Relaxed point defects in CsBe4P3 (P4/mmm)

Each is one defect in a periodic cell, named by the atoms that it adds and removes. Nearby atoms may have rearranged, and its site needn't be the most stable one. Unless it was free, the lattice is the bulk crystal's, which may come from another functional.

One P vacancy (Be32Cs8P23, charge +3), relaxed in r2SCAN:
63
Lattice="-7.3586 -7.3586 0 7.3586 -7.3586 0 0 -7.3586 10.1089" pbc="T T T"
P -1.845 -9.2 2.432
P 5.513 -9.198 2.432
P -1.828 -12.879 2.494
P -5.524 -9.178 2.492
P 1.835 -9.22 2.493
P -1.851 -5.521 2.495
P 1.841 -5.52 2.506
Be -0.044 -16.586 3.59
Be -1.872 -14.755 3.581
Be -5.524 -11.061 3.639
Be -1.872 -11.002 3.58
Be 5.544 -11 3.578
Be -3.646 -9.228 3.59
Be -0.044 -9.174 3.592
Be 3.713 -9.171 3.59
Be -1.813 -7.399 3.578
Be 1.835 -7.338 3.639
Be -3.702 -12.878 3.653
Be 0.027 -5.521 3.651
Be 1.834 -15.141 3.978
Be -0.415 -12.878 3.971
Be 4.11 -12.879 3.986
Be 1.836 -10.616 3.978
P 0.017 -14.687 5.007
P 3.653 -14.692 5.01
P 0.018 -11.069 5.007
P 3.654 -11.066 5.011
P -3.663 -11.02 5.016
P 7.337 -11.022 5.016
P -0.021 -7.376 5.016
P 3.695 -7.378 5.016
Be -3.672 -12.878 6.413
Be -5.521 -11.031 6.424
Be 1.837 -7.368 6.426
Be -0.013 -5.52 6.411
Be 0.002 -16.602 6.46
Be -1.876 -14.717 6.475
Be 1.84 -14.695 6.504
Be 0.014 -12.88 6.494
Be 3.65 -12.879 6.494
Be 1.84 -11.063 6.504
Be -1.876 -11.039 6.475
Be 5.553 -11.037 6.473
Be -3.676 -9.248 6.466
Be 0.002 -9.155 6.461
Be 3.682 -9.15 6.466
Be -1.805 -7.361 6.473
P -5.521 -12.878 7.535
P -1.836 -16.554 7.573
P 1.841 -16.554 7.567
P -1.841 -12.878 7.575
P 1.832 -12.879 7.625
P 5.512 -12.879 7.568
P -1.836 -9.202 7.574
P 1.841 -9.204 7.569
Cs -3.691 -14.719 10.049
Cs -3.691 -11.039 10.049
Cs 0.004 -18.412 10.051
Cs 0.002 -14.7 10.092
Cs 3.668 -14.718 10.087
Cs 0.006 -11.056 10.091
Cs 3.662 -11.039 10.086
Cs 0.002 -7.347 10.051

One P vacancy (Be32Cs8P23, charge +2, atomic moments summing to 0.3 μB), relaxed in r2SCAN:
63
Lattice="-7.3586 -7.3586 0 7.3586 -7.3586 0 0 -7.3586 10.1089" pbc="T T T"
P -1.795 -12.88 2.502
P 1.83 -9.256 2.494
P -1.849 -9.201 2.469
P 5.511 -9.199 2.466
P -5.528 -9.147 2.492
P -1.899 -5.52 2.501
P 1.829 -5.522 2.497
Be -0.027 -16.565 3.615
Be -1.859 -14.739 3.604
Be -3.686 -12.881 3.631
Be -5.532 -11.04 3.63
Be -1.861 -11.021 3.604
Be 5.519 -11.02 3.604
Be -3.67 -9.208 3.615
Be -0.027 -9.195 3.616
Be 3.69 -9.193 3.615
Be -1.839 -7.38 3.603
Be 1.827 -7.363 3.63
Be -0.011 -5.521 3.634
Be 1.832 -14.913 3.851
Be -0.19 -12.879 3.857
Be 3.855 -12.879 3.855
Be 1.831 -10.849 3.852
P 0.016 -14.692 5.027
P 3.647 -14.694 5.029
P 0.015 -11.066 5.028
P 3.647 -11.065 5.03
P -3.677 -11.029 5.017
P 7.336 -11.029 5.019
P -0.022 -7.371 5.019
P 3.681 -7.373 5.017
Be -3.688 -12.88 6.424
Be -5.527 -11.042 6.432
Be 1.832 -7.359 6.432
Be -0.007 -5.521 6.423
Be -0.005 -16.586 6.455
Be -1.87 -14.715 6.463
Be 1.835 -14.714 6.484
Be -0.002 -12.881 6.473
Be 3.659 -12.88 6.474
Be -1.871 -11.044 6.464
Be 1.834 -11.046 6.484
Be 5.538 -11.043 6.465
Be -3.692 -9.239 6.458
Be -0.005 -9.173 6.456
Be 3.666 -9.162 6.458
Be -1.82 -7.359 6.465
P -1.848 -16.554 7.571
P 1.831 -16.567 7.576
P -5.526 -12.88 7.556
P -1.854 -12.88 7.574
P 1.829 -12.881 7.608
P 5.516 -12.88 7.573
P -1.848 -9.206 7.573
P 1.831 -9.192 7.577
Cs -0.009 -18.408 10.072
Cs -3.695 -14.719 10.072
Cs -0.001 -14.71 10.097
Cs 3.664 -14.712 10.099
Cs -3.69 -11.043 10.074
Cs -0.005 -11.048 10.098
Cs 3.664 -11.048 10.098
Cs -0.006 -7.357 10.072

One P vacancy (Be64Cs16P47, charge +1), relaxed in r2SCAN:
127
Lattice="7.3586 7.3586 -10.1089 7.3586 -7.3586 -10.1089 -7.3586 7.3586 -10.1089" pbc="T T T"
P 5.54 5.544 -27.763
P 5.541 9.174 -27.765
Be 7.358 5.464 -26.667
Be 5.465 7.359 -26.634
P 7.358 3.718 -25.273
P 3.717 7.358 -25.272
Be 5.508 3.67 -23.892
Be 9.209 3.671 -23.892
Be 3.67 5.506 -23.875
Be 7.359 5.462 -23.878
Be 5.467 7.357 -23.912
Be 3.67 9.209 -23.876
P 5.541 5.542 -22.781
P 5.541 9.172 -22.784
P 5.518 1.841 -22.737
P 9.199 1.842 -22.738
P 1.842 5.514 -22.737
P 1.842 9.199 -22.739
P 1.838 12.878 -22.739
Cs 0.002 0 -20.203
Cs 3.672 -0.001 -20.204
Cs 11.042 -0.001 -20.205
Cs 0 3.668 -20.205
Cs 3.679 3.679 -20.218
Cs 7.359 3.69 -20.231
Cs 0.001 7.359 -20.215
Cs 3.684 7.358 -20.232
Cs 0 11.046 -20.206
P 1.818 -1.813 -17.655
P 1.819 1.815 -17.657
P 5.516 1.844 -17.7
P 9.203 1.843 -17.699
P 1.84 5.515 -17.697
P 5.52 5.521 -17.697
P 1.84 9.201 -17.698
Be 3.688 -1.851 -16.56
Be 11.029 -1.851 -16.56
Be 7.358 -1.847 -16.567
Be 5.525 0.002 -16.585
Be 9.191 0.001 -16.585
Be 7.359 1.848 -16.568
Be 0 1.896 -16.558
Be 3.688 1.851 -16.561
Be 11.03 1.851 -16.56
Be 5.524 3.687 -16.556
Be 9.193 3.687 -16.556
Be 0 5.538 -16.596
Be 3.686 5.524 -16.576
Be 7.359 5.524 -16.575
Be -1.849 7.358 -16.552
Be 1.848 7.359 -16.552
Be 5.523 7.359 -16.556
Be 0 9.178 -16.598
Be 3.686 9.193 -16.576
Be 1.891 0.001 -16.524
Be -1.851 3.687 -16.544
Be 1.85 3.687 -16.544
Be -1.851 11.029 -16.545
Be 1.85 11.03 -16.545
P 3.642 0 -15.164
P 7.358 0 -15.164
P 0 3.639 -15.163
P 3.683 3.685 -15.163
P 7.359 3.682 -15.164
P 0 7.358 -15.164
P 3.68 7.358 -15.164
P 3.683 11.032 -15.164
Be 5.524 -3.688 -13.771
Be 9.193 -3.687 -13.771
Be 3.687 -1.852 -13.767
Be 7.358 -1.848 -13.759
Be 1.893 -0.002 -13.802
Be 7.358 1.846 -13.761
Be 0.001 1.895 -13.769
Be 3.688 1.851 -13.767
Be -1.85 3.687 -13.782
Be 1.851 3.687 -13.782
Be 5.524 3.686 -13.771
Be 9.193 3.685 -13.771
Be -3.686 5.524 -13.751
Be 3.686 5.524 -13.751
Be 7.358 5.523 -13.753
Be -1.848 7.358 -13.776
Be 1.848 7.358 -13.776
Be 5.523 7.357 -13.771
Be -3.686 9.192 -13.751
Be 3.686 9.192 -13.752
Be 5.525 -0.002 -13.742
Be 9.192 -0.002 -13.742
Be 0 5.538 -13.729
Be 0 9.178 -13.73
P 1.818 -1.816 -12.669
P 1.819 1.814 -12.672
P 5.514 -1.844 -12.628
P 5.515 1.841 -12.63
P -1.841 5.516 -12.628
P 1.84 5.516 -12.629
P 5.52 5.519 -12.63
P -5.521 9.195 -12.631
P 5.52 9.195 -12.63
Cs 3.679 -3.68 -10.109
Cs 0.001 -0.002 -10.124
Cs 3.673 0 -10.123
Cs -3.68 3.679 -10.109
Cs 0 3.67 -10.121
Cs 3.679 3.679 -10.109
Cs 0 7.357 -10.112
P 1.839 -1.838 -7.588
P 5.518 -1.843 -7.59
P -1.838 1.838 -7.588
P 1.838 1.839 -7.588
P 5.518 1.842 -7.59
P -1.843 5.517 -7.588
P 1.843 5.517 -7.588
Be 3.672 -1.834 -6.467
Be 0 1.835 -6.465
Be 3.672 1.834 -6.467
Be 1.835 0 -6.447
Be -1.835 3.672 -6.448
Be 1.834 3.672 -6.447
P 3.676 -3.674 -5.054
P 0 0 -5.055
P 3.678 -0.001 -5.055
P 0 3.676 -5.055
P 3.675 3.674 -5.055
Be 1.836 -0.001 -3.662
Be 0 1.834 -3.644

One P vacancy (Be64Cs16P47, charge -1), relaxed in r2SCAN:
127
Lattice="7.3586 7.3586 -10.1089 7.3586 -7.3586 -10.1089 -7.3586 7.3586 -10.1089" pbc="T T T"
Be 5.495 7.172 -26.496
Be 7.157 5.536 -26.438
P 3.688 11.012 -25.272
Be 7.162 5.529 -24.097
Be 5.503 7.164 -24.056
Be 9.132 3.738 -23.926
Be 3.741 9.136 -23.905
Be 5.478 3.617 -23.85
Be 3.615 5.472 -23.834
P 9.174 1.895 -22.751
P 5.461 5.455 -22.754
P 1.9 9.178 -22.743
P 1.853 12.862 -22.725
Cs 7.367 3.707 -20.278
Cs 3.708 7.368 -20.262
Cs 3.65 -0.01 -20.173
Cs 11.063 0.01 -20.173
Cs -0.009 3.653 -20.157
Cs 3.68 3.681 -20.217
Cs 0.003 7.361 -20.204
Cs 0.013 11.065 -20.157
Cs -0.001 0.001 -20.142
P 5.459 -1.817 -17.691
P 9.257 1.821 -17.692
P 1.898 1.906 -17.68
P 5.583 1.877 -17.72
P -1.816 5.466 -17.683
P 5.543 5.543 -17.711
P 9.212 5.504 -17.712
P 1.871 5.585 -17.709
P 1.815 9.256 -17.681
P 1.692 -1.691 -17.486
P -1.696 1.698 -17.492
Be 10.971 -1.885 -16.601
Be 7.31 -1.843 -16.568
Be 5.525 0.041 -16.575
Be 9.192 -0.038 -16.576
Be 7.405 1.846 -16.569
Be 3.744 1.888 -16.601
Be 1.881 3.743 -16.585
Be 5.546 3.711 -16.556
Be 9.24 3.669 -16.555
Be 7.376 5.521 -16.583
Be 3.708 5.56 -16.575
Be 5.518 7.378 -16.562
Be 3.666 9.242 -16.577
Be -1.881 10.978 -16.583
Be 3.618 -1.776 -16.53
Be 11.098 1.781 -16.531
Be -1.773 3.622 -16.509
Be 0.04 5.523 -16.547
Be -1.834 7.315 -16.547
Be 1.834 7.406 -16.546
Be -0.04 9.197 -16.546
Be 1.771 11.099 -16.508
Be 1.856 0.196 -16.38
Be 0.197 1.832 -16.338
P 3.671 -3.651 -15.162
P 10.986 -0.09 -15.163
P 7.359 0.001 -15.163
P 3.732 0.091 -15.163
P 0.065 3.743 -15.164
P 3.718 3.726 -15.163
P 7.387 3.684 -15.163
P 0 7.359 -15.163
P 3.688 7.401 -15.163
P -0.065 10.975 -15.162
Be 0.201 1.824 -13.996
Be 1.864 0.189 -13.939
Be 5.477 -3.667 -13.771
Be 9.171 -3.708 -13.77
Be 3.619 -1.779 -13.795
Be 7.312 -1.844 -13.757
Be 5.526 0.039 -13.75
Be 9.193 -0.039 -13.751
Be 7.407 1.845 -13.757
Be -1.771 3.619 -13.818
Be 5.546 3.709 -13.771
Be 9.241 3.668 -13.771
Be 0.04 5.521 -13.78
Be 3.707 5.558 -13.752
Be -1.833 7.313 -13.78
Be 1.834 7.404 -13.779
Be 5.518 7.379 -13.764
Be -3.707 9.16 -13.751
Be -0.039 9.196 -13.779
Be 3.746 1.886 -13.724
Be 1.881 3.74 -13.743
Be -3.666 5.477 -13.749
Be 7.376 5.52 -13.744
Be 3.666 9.241 -13.748
P 1.696 -1.696 -12.834
P -1.692 1.692 -12.84
P 5.505 -5.502 -12.614
P 9.135 -1.874 -12.606
P 5.461 -1.818 -12.634
P 1.899 1.902 -12.646
P 5.585 1.875 -12.606
P -1.814 5.462 -12.645
P 5.542 5.542 -12.617
P 1.871 5.581 -12.618
P -1.87 9.134 -12.618
Cs 0 0.001 -10.184
Cs 3.654 -0.008 -10.153
Cs -0.012 3.654 -10.17
Cs 3.68 -3.679 -10.109
Cs -3.68 3.681 -10.109
Cs 3.679 3.68 -10.108
Cs -0.003 7.358 -10.122
P 1.817 1.818 -7.601
P 5.487 1.778 -7.599
P -1.852 1.857 -7.602
P 1.774 5.485 -7.611
P 5.459 5.458 -7.57
Be 3.693 -1.881 -6.469
Be 1.841 -0.018 -6.453
Be -0.017 1.84 -6.473
Be 3.652 1.802 -6.465
Be -1.882 3.693 -6.445
Be 1.812 3.651 -6.446
P 0 0.001 -5.054
P 3.671 -0.041 -5.054
P 3.641 3.634 -5.054
P -0.028 3.677 -5.054
Be 1.841 -0.018 -3.655
Be -0.018 1.839 -3.634
P 1.816 1.817 -2.507

One P vacancy (Be64Cs16P47, atomic moments summing to 0.4 μB), relaxed in r2SCAN:
127
Lattice="7.3586 7.3586 -10.1089 7.3586 -7.3586 -10.1089 -7.3586 7.3586 -10.1089" pbc="T T T"
P 5.557 5.544 -27.728
P 9.16 5.545 -27.73
Be 5.478 7.36 -26.609
Be 7.359 5.526 -26.506
P 3.698 7.358 -25.273
Be 7.358 5.524 -24.038
Be 5.526 3.673 -23.896
Be 9.192 3.673 -23.897
Be 3.676 5.513 -23.873
Be 5.479 7.358 -23.936
Be 3.677 9.204 -23.873
P 5.557 5.544 -22.815
P 9.161 5.543 -22.817
P 1.836 1.837 -22.726
P 1.842 5.513 -22.731
P 1.843 9.203 -22.731
P 1.836 12.878 -22.726
Cs 7.36 3.68 -20.262
Cs -0.001 0 -20.181
Cs 3.669 0 -20.195
Cs 11.045 0.001 -20.194
Cs -0.002 3.678 -20.174
Cs 3.68 3.679 -20.218
Cs -0.002 7.358 -20.2
Cs 3.69 7.359 -20.241
Cs -0.002 11.039 -20.175
P 5.516 1.845 -17.704
P 9.199 1.845 -17.706
P 1.842 5.521 -17.694
P 5.523 5.521 -17.71
P 9.193 5.521 -17.71
P 1.842 9.197 -17.694
P -1.802 1.815 -17.62
P 1.801 1.815 -17.621
Be 3.682 -1.845 -16.562
Be 7.358 -1.847 -16.569
Be 11.033 -1.845 -16.564
Be 5.521 0.001 -16.591
Be 9.194 0.001 -16.592
Be 3.682 1.846 -16.562
Be 7.358 1.848 -16.568
Be 11.033 1.846 -16.564
Be 5.516 3.689 -16.555
Be 9.2 3.688 -16.556
Be 3.686 5.524 -16.579
Be 7.358 5.523 -16.581
Be 5.52 7.359 -16.559
Be 3.686 9.194 -16.578
Be 1.879 0.001 -16.5
Be -1.833 3.685 -16.539
Be 1.833 3.685 -16.54
Be 0.001 5.527 -16.548
Be -1.837 7.359 -16.543
Be 1.837 7.359 -16.544
Be 0.001 9.191 -16.547
Be -1.833 11.033 -16.538
Be 1.833 11.033 -16.539
Be 0 1.834 -16.398
P 3.66 0 -15.163
P 7.358 0 -15.163
P 0 3.7 -15.163
P 3.691 3.686 -15.163
P 7.359 3.68 -15.163
P 11.026 3.686 -15.164
P 0 7.359 -15.163
P 3.687 7.359 -15.163
P 0 11.017 -15.163
Be -0.001 1.833 -13.93
Be 5.517 -3.688 -13.771
Be 9.201 -3.689 -13.772
Be 3.684 -1.846 -13.763
Be 7.359 -1.848 -13.758
Be 1.88 -0.001 -13.827
Be 3.684 1.845 -13.763
Be 7.359 1.847 -13.758
Be -1.833 3.684 -13.787
Be 1.833 3.684 -13.789
Be 5.517 3.687 -13.771
Be 9.201 3.687 -13.772
Be -0.001 5.526 -13.779
Be -1.837 7.358 -13.783
Be 1.837 7.358 -13.784
Be 5.521 7.358 -13.767
Be -0.001 9.19 -13.779
Be 5.523 -0.001 -13.734
Be 9.196 -0.001 -13.736
Be -3.686 5.523 -13.748
Be 3.687 5.523 -13.748
Be 7.359 5.522 -13.746
Be -3.686 9.193 -13.748
Be 3.687 9.193 -13.747
P -1.801 1.814 -12.705
P 1.801 1.814 -12.708
P 5.524 -5.521 -12.616
P 5.519 -1.845 -12.62
P 5.519 1.844 -12.62
P -1.842 5.52 -12.633
P 1.841 5.52 -12.636
P 5.524 5.519 -12.617
P -1.842 9.196 -12.633
P 1.841 9.196 -12.635
Cs 0.001 3.677 -10.152
Cs 3.68 -3.68 -10.109
Cs 0 0.002 -10.146
Cs 3.672 0 -10.132
Cs -3.679 3.679 -10.109
Cs 3.68 3.679 -10.109
Cs 0.001 7.36 -10.127
P 5.518 -1.838 -7.582
P -1.836 1.839 -7.601
P 1.834 1.839 -7.601
P 5.518 1.839 -7.582
P -1.843 5.515 -7.595
P 1.84 5.515 -7.597
Be 3.671 -1.835 -6.47
Be 1.838 0.001 -6.451
Be -0.001 1.837 -6.472
Be 3.671 1.836 -6.47
Be -1.842 3.671 -6.446
Be 1.841 3.672 -6.446
P 0 0 -5.054
P 3.671 0 -5.055
P -3.668 3.673 -5.054
P 0 3.678 -5.054
P 3.667 3.673 -5.055
Be 1.839 -0.001 -3.658
Be 0 1.835 -3.636
